Relaxed surfaces of Ba32Ga12O (P1)

Miller indices refer to the conventional cell with roughly a = 15.3 Å, b = 11.9 Å, c = 11.7 Å, alpha = 75.3°, beta = 73.0°, gamma = 78.8°. A slab's termination, or an adsorbate's site, needn't be the most stable one. Unless it was free, the lattice is the bulk crystal's, which may come from another functional.

A (001) slab with N added as an adsorbate (Ba32Ga12NO), relaxed in RPBE with the first 29 atoms held:
46
Lattice="12.123 0 0 3.0156 15.3468 0 0 0 25.5832" pbc="T T F"
Ba 9.352 7.128 6.719
Ba 2.753 7.284 6.722
Ba 3.467 14.834 6.895
Ba 8.842 15.13 7.132
Ba 12.043 3.799 7.189
Ba 6.016 4.131 7.196
Ba 6.067 10.391 7.893
Ba 12.098 10.62 7.962
Ga 8.897 2.321 8.148
Ga 2.965 1.842 8.446
Ga 12.133 6.988 8.915
Ga 3.088 12.077 8.893
Ga 9.055 12.159 8.995
Ga 5.926 7.018 9.105
Ba 6.071 13.957 9.722
Ba 12.223 14.477 9.658
Ba 9.041 4.904 10.242
Ba 3.002 4.848 10.25
Ba 3.001 8.936 10.408
Ba 9.066 8.959 10.427
Ba 12.037 1.993 10.939
Ba 5.967 2.151 10.878
O 10.698 0.015 11.553
Ba 9.016 13.191 12.203
Ba 2.91 13.37 12.176
Ba 6.035 6.409 12.694
Ba 12.113 6.394 12.67
Ba 12.085 10.439 12.854
Ba 5.994 10.512 12.854
Ba 3.027 1.285 13.527
Ba 9.375 0.769 13.645
Ga 6.284 3.276 13.953
Ga 12.042 3.333 14.075
Ga 9.072 8.415 14.063
Ga 3.074 8.563 14.17
Ga 6.142 13.329 14.635
Ga 12.096 12.838 14.916
Ba 9.13 4.94 15.138
Ba 3.101 4.507 15.481
Ba 9.002 11.532 15.885
N 3.12 2.028 16.021
Ba 3.132 11.794 15.965
Ba 5.879 8.24 16.33
Ba 12.343 8.473 16.292
Ba 5.269 1.004 16.474
Ba 0.992 1.132 16.672

A (001) slab with N added as an adsorbate (Ba32Ga12NO), relaxed in RPBE with the first 29 atoms held:
46
Lattice="12.123 0 0 3.0156 15.3468 0 0 0 25.5832" pbc="T T F"
Ba 5.91 8.106 6.711
Ba 0.546 0.487 6.834
Ba 12.17 8.203 6.754
Ba 5.85 0.251 7.12
Ba 9.011 11.286 7.191
Ba 2.912 11.507 7.152
Ba 3.041 4.833 7.881
Ba 9.088 4.807 7.947
Ga 11.921 12.999 8.134
Ga 6.007 13.481 8.393
Ga 12.197 3.238 8.863
Ga 3.021 8.384 8.884
Ga 6.051 3.186 8.995
Ga 9.042 8.283 9.01
Ba 9.31 0.824 9.583
Ba 3.057 1.336 9.725
Ba 12.085 10.439 10.23
Ba 5.994 10.512 10.229
Ba 6.035 6.409 10.389
Ba 12.113 6.394 10.414
Ba 9.016 13.191 10.88
Ba 2.91 13.37 10.908
O 10.698 0.015 11.53
Ba 12.037 1.993 12.144
Ba 5.967 2.151 12.206
Ba 3.001 8.936 12.675
Ba 9.066 8.959 12.656
Ba 3.002 4.848 12.833
Ba 9.041 4.904 12.841
Ba 6.041 13.997 13.514
Ba 12.401 14.66 13.655
Ga 9.306 12.086 13.937
Ga 6 6.809 14.07
Ga 2.949 11.999 14.056
Ga 12.206 6.919 14.164
Ga 3.115 1.977 14.537
Ga 9.116 2.613 15.02
Ba 12.118 10.488 15.117
Ba 6.198 10.782 15.488
Ba 12.317 3.612 15.923
Ba 5.919 3.727 15.923
N 6.152 13.26 16.015
Ba 9.236 6.731 16.281
Ba 2.984 7.21 16.302
Ba 8.288 14.32 16.452
Ba 4.023 14.146 16.68

A (001) slab (Ba32Ga12O, net moment 0.3 μB), relaxed in RPBE with the first 29 atoms held:
45
Lattice="12.123 0 0 3.0156 15.3468 0 0 0 25.5832" pbc="T T F"
Ba 5.91 8.106 6.711
Ba 0.546 0.487 6.834
Ba 12.17 8.203 6.754
Ba 5.85 0.251 7.12
Ba 9.011 11.286 7.191
Ba 2.912 11.507 7.152
Ba 3.041 4.833 7.881
Ba 9.088 4.807 7.947
Ga 11.921 12.999 8.134
Ga 6.007 13.481 8.393
Ga 12.197 3.238 8.863
Ga 3.021 8.384 8.884
Ga 6.051 3.186 8.995
Ga 9.042 8.283 9.01
Ba 9.31 0.824 9.583
Ba 3.057 1.336 9.725
Ba 12.085 10.439 10.23
Ba 5.994 10.512 10.229
Ba 6.035 6.409 10.389
Ba 12.113 6.394 10.414
Ba 9.016 13.191 10.88
Ba 2.91 13.37 10.908
O 10.698 0.015 11.53
Ba 12.037 1.993 12.144
Ba 5.967 2.151 12.206
Ba 3.001 8.936 12.675
Ba 9.066 8.959 12.656
Ba 3.002 4.848 12.833
Ba 9.041 4.904 12.841
Ba 6.07 13.964 13.345
Ba 12.33 14.59 13.502
Ga 5.92 7.026 13.976
Ga 9.062 12.168 14.086
Ga 12.144 6.997 14.161
Ga 3.107 12.097 14.202
Ga 2.983 1.845 14.639
Ga 8.896 2.394 14.989
Ba 12.097 10.642 15.108
Ba 6.085 10.403 15.191
Ba 12.068 3.783 15.899
Ba 5.991 4.135 15.893
Ba 8.835 15.129 15.949
Ba 3.591 14.808 16.25
Ba 9.357 7.092 16.352
Ba 2.752 7.301 16.359

A (001) slab (Ba32Ga12O, net moment 0.4 μB), relaxed in RPBE with the first 29 atoms held:
45
Lattice="12.123 0 0 3.0156 15.3468 0 0 0 25.5832" pbc="T T F"
Ba 9.352 7.128 6.719
Ba 2.753 7.284 6.722
Ba 3.467 14.834 6.895
Ba 8.842 15.13 7.132
Ba 12.043 3.799 7.189
Ba 6.016 4.131 7.196
Ba 6.067 10.391 7.893
Ba 12.098 10.62 7.962
Ga 8.897 2.321 8.148
Ga 2.965 1.842 8.446
Ga 12.133 6.988 8.915
Ga 3.088 12.077 8.893
Ga 9.055 12.159 8.995
Ga 5.926 7.018 9.105
Ba 6.071 13.957 9.722
Ba 12.223 14.477 9.658
Ba 9.041 4.904 10.242
Ba 3.002 4.848 10.25
Ba 3.001 8.936 10.408
Ba 9.066 8.959 10.427
Ba 12.037 1.993 10.939
Ba 5.967 2.151 10.878
O 10.698 0.015 11.553
Ba 9.016 13.191 12.203
Ba 2.91 13.37 12.176
Ba 6.035 6.409 12.694
Ba 12.113 6.394 12.67
Ba 12.085 10.439 12.854
Ba 5.994 10.512 12.854
Ba 3.057 1.339 13.355
Ba 9.31 0.82 13.503
Ga 6.048 3.19 14.087
Ga 9.045 8.282 14.087
Ga 12.199 3.234 14.217
Ga 3.027 8.383 14.195
Ga 6.004 13.482 14.686
Ga 11.92 12.992 14.95
Ba 9.089 4.798 15.133
Ba 3.036 4.839 15.206
Ba 9.001 11.302 15.894
Ba 2.913 11.501 15.929
Ba 5.844 0.261 15.965
Ba 0.557 0.487 16.25
Ba 12.134 8.214 16.327
Ba 5.937 8.1 16.372
